Relaxed structures: Fm-3m SrS(100) on R-3 Ba2BiSbO6(01-12)

2 cells of SrS(100) on 1 of Ba2BiSbO6(01-12), with [010] along [01-1-1]; the film is strained by +0.7% and −0.2% in the plane and +0.2% along its normal. The learned potential PET-MAD placed the film on the substrate, for up to three pairs of terminations. DFT then relaxed up to 6 Å on each side of the interface, with the rest of the substrate held and the rest of the film rigid, and the same atoms of each slab alone.

The interface (10 Ba, 5 Bi, 30 O, 12 S, 5 Sb and 12 Sr atoms), relaxed in r2SCAN+rVV10:
74
Lattice="6.0145 0 0 0 6.0659 0 0 0 51.84" pbc="T T F"
O 3.022 2.835 6.611
Ba 5.654 2.922 6.791
O 1.27 4.339 8.424
Sb 2.796 3.008 8.503
Bi 5.813 6.025 8.517
O 4.297 4.401 8.564
O 1.352 1.627 8.761
O 4.296 1.657 8.868
O 2.744 3.295 10.491
Ba 2.797 6.058 10.53
Ba 5.823 3.034 10.629
O 5.887 5.795 10.659
O 4.312 1.25 12.524
O 1.102 1.538 12.495
Sb 5.859 0 12.712
Bi 2.852 3.033 12.712
O 4.602 4.528 12.929
O 1.392 4.816 12.9
O 5.863 0.288 14.689
Ba 2.887 0 14.841
Ba 5.876 3.033 14.854
O 2.9 2.745 15.005
O 1.357 4.283 16.794
O 4.161 4.571 16.765
Bi 5.911 0 16.983
Sb 2.904 3.033 16.983
O 1.647 1.495 17.2
O 4.451 1.783 17.171
O 2.907 3.321 18.96
Ba 2.92 0 19.125
Ba 5.946 3.033 19.111
O 5.959 5.778 19.276
O 1.205 1.538 21.036
O 4.415 1.25 21.065
Sb 5.963 0 21.253
Bi 2.955 3.033 21.253
O 1.496 4.816 21.441
O 4.706 4.528 21.47
O 5.976 0.244 23.327
Ba 6.003 3.046 23.326
Ba 2.987 0.017 23.446
O 2.945 2.82 23.456
O 4.431 4.443 25.149
O 1.506 4.431 25.173
O 1.496 1.685 25.448
O 4.478 1.708 25.408
Sb 2.977 3.066 25.447
Bi 5.981 0.06 25.459
Ba 5.977 3.157 27.113
O 3.004 3.228 27.374
Sr 2.993 3.286 29.833
S 2.999 0.255 30.102
S 6.002 3.285 30.152
Sr 6.005 0.246 30.329
Sr 2.998 0.265 33.113
S 2.996 3.298 33.101
S 6.005 0.263 33.174
Sr 6.004 3.296 33.166
S 2.997 0.266 36.146
Sr 6.004 0.266 36.146
Sr 2.997 3.299 36.146
S 6.004 3.299 36.146
Sr 2.997 0.266 39.163
S 6.004 0.266 39.163
S 2.997 3.299 39.163
Sr 6.004 3.299 39.163
S 3.001 0.269 42.166
Sr 6.009 0.269 42.182
Sr 3.002 3.302 42.182
S 6.008 3.302 42.166
Sr 3 0.267 45.119
Sr 6.007 3.3 45.119
S 6.007 0.268 45.164
S 3 3.301 45.164

The strained slab of Fm-3m SrS(100) alone (12 S and 12 Sr atoms), relaxed in r2SCAN+rVV10:
24
Lattice="6.0145 0 0 0 6.0659 0 0 0 28.8" pbc="T T F"
S 3 0.319 6.891
Sr 6.007 0.318 6.936
Sr 3 3.351 6.936
S 6.007 3.352 6.891
Sr 2.998 0.319 9.871
S 6.005 0.32 9.888
S 2.997 3.353 9.888
Sr 6.005 3.352 9.871
S 2.997 0.318 12.89
Sr 6.004 0.318 12.89
Sr 2.997 3.351 12.89
S 6.004 3.351 12.89
Sr 2.997 0.318 15.908
S 6.004 0.318 15.908
S 2.997 3.351 15.908
Sr 6.004 3.351 15.908
S 3.001 0.321 18.911
Sr 6.009 0.321 18.927
Sr 3.002 3.354 18.927
S 6.008 3.354 18.911
Sr 3 0.319 21.863
S 6.007 0.32 21.909
S 3 3.353 21.909
Sr 6.007 3.352 21.863

The interface (10 Ba, 5 Bi, 30 O, 12 S, 5 Sb and 12 Sr atoms), relaxed in r2SCAN+rVV10:
74
Lattice="6.0145 0 0 0 6.0659 0 0 0 51.84" pbc="T T F"
O 2.839 2.668 6.623
Ba 2.831 0.134 6.798
Sb 2.83 3.022 8.504
O 1.449 4.496 8.479
O 4.176 4.534 8.482
Bi 5.836 6.042 8.524
O 1.477 1.519 8.831
O 4.206 1.537 8.83
Ba 5.83 3.008 10.514
O 2.843 3.269 10.498
Ba 2.814 6.026 10.645
O 5.852 5.77 10.664
O 4.312 1.25 12.529
O 1.102 1.538 12.5
Sb 5.859 0 12.717
Bi 2.852 3.033 12.717
O 4.602 4.528 12.934
O 1.392 4.816 12.905
O 5.863 0.288 14.694
Ba 2.887 0 14.846
Ba 5.876 3.033 14.859
O 2.9 2.745 15.011
O 1.357 4.283 16.8
O 4.161 4.571 16.771
Bi 5.911 0 16.988
Sb 2.904 3.033 16.988
O 1.647 1.495 17.205
O 4.451 1.783 17.176
O 2.907 3.321 18.965
Ba 2.92 0 19.13
Ba 5.946 3.033 19.117
O 5.959 5.778 19.282
O 1.205 1.538 21.042
O 4.415 1.25 21.071
Sb 5.963 0 21.259
Bi 2.955 3.033 21.259
O 1.496 4.816 21.447
O 4.706 4.528 21.476
Ba 2.991 0.041 23.321
O 5.973 0.257 23.333
O 2.949 2.853 23.462
Ba 5.994 3.067 23.472
O 1.6 4.539 25.174
O 4.337 4.547 25.158
O 1.615 1.571 25.445
O 4.359 1.599 25.431
Bi 5.986 0.038 25.461
Sb 2.977 3.065 25.457
Ba 2.986 6.035 27.117
O 2.981 3.306 27.377
Sr 2.985 3.197 29.838
S 5.992 3.244 30.112
S 2.985 0.184 30.15
Sr 5.992 0.205 30.331
S 2.986 3.229 33.104
Sr 5.993 3.236 33.115
Sr 2.986 0.197 33.169
S 5.993 0.204 33.176
S 2.986 0.201 36.148
Sr 5.993 0.201 36.148
Sr 2.986 3.234 36.148
S 5.993 3.234 36.148
Sr 2.986 0.201 39.165
S 5.993 0.201 39.165
S 2.986 3.234 39.165
Sr 5.993 3.234 39.165
S 2.99 0.204 42.169
Sr 5.998 0.204 42.184
Sr 2.991 3.237 42.184
S 5.997 3.237 42.169
Sr 2.989 0.202 45.121
Sr 5.996 3.235 45.121
S 5.996 0.203 45.167
S 2.989 3.236 45.167
